Relaxed crystal structures

Mg8TeS7 (F-43m), relaxed in r2SCAN:
{"group": "F-43m", "cell": {"a": 11.526}, "sites": [["Mg", "16e", 0.1339, 0.1339, 0.1339], ["Mg", "16e", 0.6245, 0.6245, 0.6245], ["Te", "4a", 0, 0, 0], ["S", "4b", 0.5, 0.5, 0.5], ["S", "24g", 0.5009, 0.25, 0.25]]}

Ca8TeS7 (Fm-3m), relaxed in r2SCAN:
{"group": "Fm-3m", "cell": {"a": 11.58}, "sites": [["Ca", "24e", 0.2582, 0, 0], ["Ca", "8c", 0.25, 0.25, 0.25], ["Te", "4a", 0, 0, 0], ["S", "4b", 0.5, 0.5, 0.5], ["S", "24d", 0, 0.25, 0.25]]}

Mg4Zn4TeS7 (F-43m), relaxed in r2SCAN:
{"group": "F-43m", "cell": {"a": 11.247}, "sites": [["Zn", "16e", 0.1332, 0.1332, 0.1332], ["Mg", "16e", 0.6242, 0.6242, 0.6242], ["Te", "4a", 0, 0, 0], ["S", "4b", 0.5, 0.5, 0.5], ["S", "24g", 0.4944, 0.25, 0.25]]}

Mg6Zn2TeSe2S5 (P-4m2), relaxed in r2SCAN:
{"group": "P-4m2", "cell": {"a": 4.091, "c": 22.787}, "sites": [["Te", "1a", 0, 0, 0], ["Zn", "2g", 0, 0.5, 0.0706], ["Se", "2f", 0.5, 0.5, 0.1316], ["Mg", "2g", 0, 0.5, 0.8011], ["S", "2e", 0, 0, 0.2593], ["Mg", "2g", 0, 0.5, 0.3196], ["S", "2f", 0.5, 0.5, 0.3797], ["Mg", "2g", 0, 0.5, 0.5602], ["S", "1d", 0, 0, 0.5]]}

Zn4TeS3 (I-42m), relaxed in r2SCAN:
{"group": "I-42m", "cell": {"a": 5.577, "c": 11.112}, "sites": [["Te", "2a", 0, 0, 0], ["S", "2b", 0, 0, 0.5], ["S", "4d", 0, 0.5, 0.25], ["Zn", "8i", 0.2694, 0.2694, 0.1328]]}

Zn8TeSe2S5 (P-42m), relaxed in r2SCAN:
{"group": "P-42m", "cell": {"a": 5.553, "c": 11.091}, "sites": [["Te", "1a", 0, 0, 0], ["S", "1d", 0.5, 0.5, 0], ["S", "4m", 0, 0.5, 0.252], ["Se", "1c", 0, 0, 0.5], ["Se", "1b", 0.5, 0.5, 0.5], ["Zn", "4n", 0.2673, 0.2673, 0.1338], ["Zn", "4n", 0.2478, 0.2478, 0.6304]]}

Zn8TeSe2S5 (I-4), relaxed in r2SCAN:
{"group": "I-4", "cell": {"a": 5.553, "c": 22.137}, "sites": [["Te", "2a", 0, 0, 0], ["S", "2b", 0, 0, 0.5], ["Se", "4f", 0, 0.5, 0.1281], ["S", "4f", 0, 0.5, 0.6304], ["S", "4e", 0, 0, 0.2521], ["Zn", "8g", 0.2792, 0.2573, 0.067], ["Zn", "8g", 0.2486, 0.7605, 0.1913]]}

Mg4Zn4TeS7 (P-4m2), relaxed in r2SCAN:
{"group": "P-4m2", "cell": {"a": 7.941, "c": 5.629}, "sites": [["Te", "1a", 0, 0, 0], ["S", "1b", 0.5, 0.5, 0], ["S", "2g", 0, 0.5, 0.9728], ["S", "4i", 0.2496, 0.2496, 0.5], ["Zn", "4j", 0.2618, 0, 0.2754], ["Mg", "4k", 0.2467, 0.5, 0.2402]]}

Mg4Zn4TeSe5S2 (I-42m), relaxed in r2SCAN:
{"group": "I-42m", "cell": {"a": 5.799, "c": 23.116}, "sites": [["Te", "2a", 0, 0, 0], ["Se", "2b", 0, 0, 0.5], ["Se", "8h", 0, 0.5, 0.1245], ["S", "4e", 0, 0, 0.2512], ["Zn", "8i", 0.2605, 0.2605, 0.0645], ["Mg", "8i", 0.247, 0.247, 0.8094]]}

Li3Ga3Te2S4 (I-42d), relaxed in r2SCAN:
{"group": "I-42d", "cell": {"a": 5.894, "c": 31.636}, "sites": [["Li", "4a", 0, 0, 0], ["Li", "8c", 0, 0, 0.3171], ["Ga", "4b", 0, 0, 0.5], ["Ga", "8c", 0, 0, 0.1715], ["Te", "8d", 0.2608, 0.25, 0.125], ["S", "16e", 0.2409, 0.7137, 0.0367]]}

LiGaS2 (I-42d), relaxed in r2SCAN:
{"group": "I-42d", "cell": {"a": 5.577, "c": 10.278}, "sites": [["Li", "4a", 0, 0, 0], ["Ga", "4b", 0, 0, 0.5], ["S", "8d", 0.2719, 0.25, 0.125]]}

Zn8TeSe2S5 (P-4), relaxed in r2SCAN:
{"group": "P-4", "cell": {"a": 5.555, "c": 11.07}, "sites": [["Te", "1a", 0, 0, 0], ["S", "1c", 0.5, 0.5, 0], ["Se", "2g", 0, 0.5, 0.2577], ["S", "2g", 0, 0.5, 0.7407], ["S", "1b", 0, 0, 0.5], ["S", "1d", 0.5, 0.5, 0.5], ["Zn", "4h", 0.2773, 0.2581, 0.134], ["Zn", "4h", 0.2548, 0.7592, 0.3826]]}

Li3Ga2BTe2S4 (I-42d), relaxed in r2SCAN:
{"group": "I-42d", "cell": {"a": 5.774, "c": 30.375}, "sites": [["Li", "4a", 0, 0, 0], ["Li", "8c", 0, 0, 0.3148], ["B", "4b", 0, 0, 0.5], ["Ga", "8c", 0, 0, 0.1758], ["Te", "8d", 0.2554, 0.25, 0.125], ["S", "16e", 0.2741, 0.6916, 0.0318]]}

Zn8TeSe2S5 (C2), relaxed in r2SCAN:
{"group": "C2", "cell": {"a": 12.408, "b": 5.546, "c": 11.087, "beta": 116.58}, "sites": [["Te", "2a", 0, 0, 0], ["S", "4c", 0.7465, 0.5006, 0.8716], ["S", "4c", 0.5033, 0.0017, 0.7473], ["Se", "4c", 0.247, 0.5019, 0.6217], ["S", "2b", 0, 0.0031, 0.5], ["Zn", "4c", 0.1357, 0.7278, 0.9337], ["Zn", "4c", 0.8697, 0.2818, 0.8017], ["Zn", "4c", 0.6209, 0.7429, 0.6875], ["Zn", "4c", 0.3842, 0.2551, 0.5676]]}

Zn8TeSe2S5 (P1), relaxed in r2SCAN:
{"group": "P1", "cell": {"a": 6.78, "b": 7.841, "c": 6.429, "alpha": 90.01, "beta": 90, "gamma": 90.04}, "sites": [["Te", "1a", 0.083, 0.125, 0], ["Se", "1a", 0.9092, 0.8701, 0.497], ["Se", "1a", 0.5802, 0.3837, -0.005], ["S", "1a", 0.4113, 0.6252, 0.4925], ["S", "1a", 0.0831, 0.6267, -0.0031], ["S", "1a", 0.9144, 0.3827, 0.4963], ["S", "1a", 0.5748, 0.8671, -0.0048], ["S", "1a", 0.4249, 0.1263, 0.4953], ["Zn", "1a", 0.0876, 0.134, 0.4048], ["Zn", "1a", 0.8979, 0.8548, 0.8769], ["Zn", "1a", 0.9144, 0.3965, 0.8586], ["Zn", "1a", 0.4414, 0.1177, 0.8586], ["Zn", "1a", 0.4019, 0.6328, 0.8593], ["Zn", "1a", 0.5839, 0.3783, 0.379], ["Zn", "1a", 0.0861, 0.619, 0.3628], ["Zn", "1a", 0.5685, 0.8737, 0.3621]]}
